Relaxed structures: Fm-3m MgO(100) on I4/mmm BaO2(001)

8 cells of MgO(100) on 5 of BaO2(001), with [010] along [120]; the film is strained by +1.3% and +1.3% in the plane and −0.5% along its normal. The learned potential PET-MAD placed the film on the substrate, for up to three pairs of terminations. DFT then relaxed up to 6 Å on each side of the interface, with the rest of the substrate held and the rest of the film rigid, and the same atoms of each slab alone.

The strained slab of Fm-3m MgO(100) alone (72 Mg and 72 O atoms), relaxed in r2SCAN+rVV10:
144
Lattice="3.7904 7.5807 0 -7.5807 3.7904 0 0 0 30.24" pbc="T T F"
Mg -0.785 1.823 6.798
O -2.68 2.771 6.756
Mg -4.575 3.718 6.798
O 0.162 3.718 6.756
O -6.471 4.666 6.756
Mg -1.733 4.666 6.798
O -3.628 5.614 6.756
Mg 1.11 5.614 6.798
Mg -5.523 6.561 6.798
O -0.785 6.561 6.756
Mg -2.68 7.509 6.798
O 2.058 7.509 6.756
O -4.576 8.456 6.756
Mg 0.162 8.456 6.798
O -1.733 9.404 6.756
Mg -3.628 10.352 6.798
O -0.785 1.823 8.869
Mg -2.68 2.771 8.861
O -4.575 3.718 8.869
Mg 0.163 3.718 8.861
Mg -6.471 4.666 8.861
O -1.733 4.666 8.869
Mg -3.628 5.614 8.861
O 1.11 5.614 8.869
O -5.523 6.561 8.869
Mg -0.785 6.561 8.861
O -2.68 7.509 8.869
Mg 2.058 7.509 8.861
Mg -4.575 8.456 8.861
O 0.163 8.456 8.869
Mg -1.733 9.404 8.861
O -3.628 10.352 8.869
Mg -0.785 1.823 10.952
O -2.68 2.771 10.951
Mg -4.575 3.718 10.952
O 0.163 3.719 10.951
O -6.47 4.666 10.951
Mg -1.733 4.666 10.952
O -3.628 5.614 10.951
Mg 1.11 5.614 10.952
Mg -5.523 6.561 10.952
O -0.785 6.561 10.951
Mg -2.68 7.509 10.952
O 2.058 7.509 10.951
O -4.575 8.456 10.951
Mg 0.163 8.456 10.952
O -1.733 9.404 10.951
Mg -3.628 10.351 10.952
O -0.785 1.823 13.037
Mg -2.68 2.771 13.037
O -4.575 3.718 13.037
Mg 0.163 3.719 13.037
Mg -6.47 4.666 13.037
O -1.732 4.666 13.037
Mg -3.627 5.614 13.037
O 1.11 5.614 13.037
O -5.523 6.561 13.037
Mg -0.785 6.561 13.037
O -2.68 7.509 13.037
Mg 2.058 7.509 13.037
Mg -4.575 8.456 13.037
O 0.163 8.456 13.037
Mg -1.732 9.404 13.037
O -3.627 10.352 13.037
Mg -0.785 1.823 15.12
O -2.68 2.771 15.12
Mg -4.575 3.718 15.12
O 0.163 3.719 15.12
O -6.47 4.666 15.12
Mg -1.732 4.666 15.12
O -3.627 5.614 15.12
Mg 1.11 5.614 15.12
Mg -5.523 6.561 15.12
O -0.785 6.561 15.12
Mg -2.68 7.509 15.12
O 2.058 7.509 15.12
O -4.575 8.456 15.12
Mg 0.163 8.456 15.12
O -1.732 9.404 15.12
Mg -3.627 10.352 15.12
O -0.785 1.823 17.203
Mg -2.68 2.771 17.203
O -4.575 3.718 17.203
Mg 0.163 3.719 17.203
Mg -6.47 4.666 17.203
O -1.732 4.666 17.203
Mg -3.627 5.614 17.203
O 1.11 5.614 17.203
O -5.523 6.561 17.203
Mg -0.785 6.561 17.203
O -2.68 7.509 17.203
Mg 2.058 7.509 17.203
Mg -4.575 8.456 17.203
O 0.163 8.456 17.203
Mg -1.732 9.404 17.203
O -3.627 10.352 17.203
Mg -0.788 1.823 19.288
O -2.682 2.77 19.272
Mg -4.578 3.718 19.288
O 0.161 3.718 19.272
O -6.472 4.666 19.272
Mg -1.735 4.665 19.288
O -3.63 5.613 19.272
Mg 1.107 5.613 19.288
Mg -5.526 6.561 19.288
O -0.787 6.561 19.272
Mg -2.683 7.508 19.288
O 2.056 7.508 19.272
O -4.577 8.456 19.272
Mg 0.16 8.456 19.288
O -1.734 9.404 19.272
Mg -3.63 10.351 19.288
O -0.788 1.823 21.352
Mg -2.683 2.771 21.37
O -4.578 3.718 21.352
Mg 0.16 3.718 21.37
Mg -6.473 4.666 21.37
O -1.735 4.666 21.352
Mg -3.63 5.613 21.37
O 1.107 5.613 21.352
O -5.526 6.561 21.352
Mg -0.788 6.561 21.37
O -2.683 7.508 21.352
Mg 2.055 7.509 21.37
Mg -4.578 8.456 21.37
O 0.16 8.456 21.352
Mg -1.735 9.404 21.37
O -3.631 10.351 21.352
Mg -0.788 1.823 23.444
Mg -4.578 3.718 23.444
Mg -1.735 4.665 23.444
Mg 1.108 5.613 23.444
Mg -5.526 6.561 23.444
Mg -2.683 7.508 23.444
Mg 0.16 8.456 23.444
Mg -3.63 10.351 23.444
O -2.682 2.771 23.464
O 0.16 3.718 23.464
O -6.473 4.666 23.464
O -3.63 5.613 23.464
O -0.787 6.561 23.464
O 2.055 7.509 23.464
O -4.578 8.456 23.464
O -1.735 9.404 23.464
